Relaxed structures: GaSb/In0.5625Al0.4375P on InAs0.03P0.97(110)

Each layer is strained to the substrate's lattice, and an alloy is one quasirandom cell.

Bulk In0.5625Al0.4375P, strained in its (110) plane (7 Al, 9 In and 16 P atoms), relaxed in r2SCAN+rVV10:
32
Lattice="8.3311 0 0 0 11.782 0 0 0 7.888" pbc="T T T"
In 8.29 0.036 0.949
P 2.193 4.439 0.88
In 8.296 5.814 0.947
P 6.235 10.239 0.883
In 4.196 0.017 0.951
P 6.132 4.328 0.985
Al 4.196 5.812 0.953
P 2.084 10.357 0.989
P 8.216 1.615 2.958
In 2.134 2.941 2.972
Al 6.198 2.945 2.973
P 4.17 7.155 2.959
P 0.008 7.357 2.969
In 2.141 8.785 2.983
In 6.2 8.776 2.981
P 4.285 1.472 3.051
P 6.142 4.35 4.93
P 2.199 10.453 4.932
Al 4.197 0.04 4.966
In 8.297 0.034 4.965
P 2.186 4.461 5.036
Al 4.197 5.817 4.962
In 8.297 5.806 4.964
P 6.128 10.334 5.039
P 4.168 1.585 6.809
P 0.002 1.727 6.9
Al 2.133 2.971 6.887
Al 6.202 2.956 6.887
P 4.283 7.27 6.9
P 8.219 7.473 6.885
In 2.132 8.788 6.881
Al 6.203 8.797 6.883

A superlattice of the two layers (14 Al, 32 Ga, 18 In, 32 P and 32 Sb atoms), relaxed in r2SCAN:
128
Lattice="8.3311 0 0 0 11.782 0 0 0 33.4605" pbc="T T T"
Ga 4.187 0.184 0.999
Ga 8.304 0.196 1.007
Ga 4.19 6.019 0.971
Ga 8.302 6.03 1.018
Sb 6.244 4.425 1.06
Sb 2.083 4.477 1.061
Sb 6.242 10.36 1.052
Sb 2.082 10.447 1.172
Sb 4.171 7.445 3.215
Sb 4.169 1.566 3.252
Sb 8.327 1.555 3.273
Ga 2.08 3.107 3.299
Ga 6.251 3.102 3.323
Sb 8.325 7.437 3.256
Ga 2.08 8.982 3.337
Ga 6.25 8.999 3.294
Ga 0.002 0.139 5.484
Ga 4.163 0.143 5.463
Sb 2.083 4.508 5.511
Sb 6.247 4.517 5.523
Ga 0.002 6.042 5.478
Ga 4.163 6.047 5.455
Sb 2.085 10.385 5.543
Sb 6.246 10.391 5.513
Sb 0 1.564 7.693
Sb 4.166 1.558 7.68
Ga 2.086 3.095 7.723
Ga 6.245 3.095 7.732
Sb 0 7.449 7.693
Sb 4.166 7.437 7.697
Ga 2.087 8.973 7.75
Ga 6.244 8.976 7.724
Ga 4.167 0.144 9.888
Ga 8.33 0.143 9.898
Sb 2.083 4.5 9.941
Ga 4.168 6.032 9.923
Ga 8.329 6.028 9.894
Sb 6.247 10.392 9.934
Sb 6.248 4.493 9.959
Sb 2.084 10.396 9.951
Sb 0 1.544 12.115
Sb 4.167 1.553 12.097
Sb 4.168 7.453 12.139
Sb 8.33 7.454 12.09
Ga 2.082 3.081 12.157
Ga 6.251 3.083 12.189
Ga 2.083 8.984 12.168
Ga 6.249 8.989 12.159
Ga 0.002 0.138 14.324
Ga 4.165 0.133 14.29
Ga 0 6.031 14.277
Sb 2.087 4.503 14.368
Sb 6.246 4.501 14.411
Ga 4.167 6.044 14.354
Sb 2.088 10.369 14.404
Sb 6.245 10.376 14.396
Sb 0.003 1.599 16.499
Sb 4.167 1.556 16.48
Sb 0 7.427 16.479
Ga 2.108 3.124 16.623
Sb 4.172 7.34 16.643
Ga 2.11 8.944 16.64
Ga 6.227 8.939 16.623
Ga 6.227 3.115 16.679
P 2.185 4.371 18.629
P 2.088 10.212 18.619
P 6.244 10.17 18.624
In 8.309 5.714 18.68
In 4.186 11.66 18.699
In 8.31 11.664 18.687
P 6.142 4.285 18.754
Al 4.182 5.688 18.774
In 2.14 8.665 20.643
P 8.222 1.504 20.658
In 2.133 2.815 20.673
Al 6.201 2.823 20.68
P 4.166 7.057 20.728
P 0.005 7.26 20.69
In 6.198 8.657 20.685
P 4.282 1.361 20.773
P 6.142 4.234 22.638
P 2.197 10.344 22.598
P 2.185 4.345 22.739
Al 4.196 5.698 22.701
In 8.297 5.694 22.681
P 6.127 10.226 22.74
Al 4.195 11.711 22.683
In 8.296 11.708 22.673
P 4.165 1.471 24.53
P 0.001 1.612 24.615
Al 6.203 2.841 24.592
Al 2.13 2.859 24.593
P 4.283 7.164 24.619
P 8.219 7.361 24.606
In 2.131 8.683 24.56
Al 6.204 8.69 24.586
P 2.192 4.33 26.471
Al 4.195 5.7 26.548
P 6.236 10.129 26.474
P 6.131 4.219 26.568
In 8.296 5.708 26.567
P 2.083 10.242 26.569
In 4.194 11.687 26.566
In 8.292 11.709 26.559
Al 6.199 2.834 28.547
P 4.167 7.037 28.548
P 8.217 1.506 28.574
In 2.133 2.833 28.559
P 0.007 7.233 28.61
In 2.139 8.667 28.564
In 6.201 8.654 28.561
P 4.285 1.365 28.67
P 6.143 4.236 30.494
Al 4.195 5.696 30.546
P 2.196 10.351 30.502
P 2.187 4.34 30.636
In 8.299 5.685 30.626
P 6.136 10.231 30.603
Al 4.195 11.699 30.582
In 8.301 11.69 30.578
P 4.168 1.455 32.447
Al 2.12 2.805 32.443
Al 6.214 2.797 32.398
P 4.271 7.248 32.395
Al 6.209 8.691 32.421
P 0 1.577 32.532
P 8.227 7.381 32.537
In 2.123 8.71 32.46
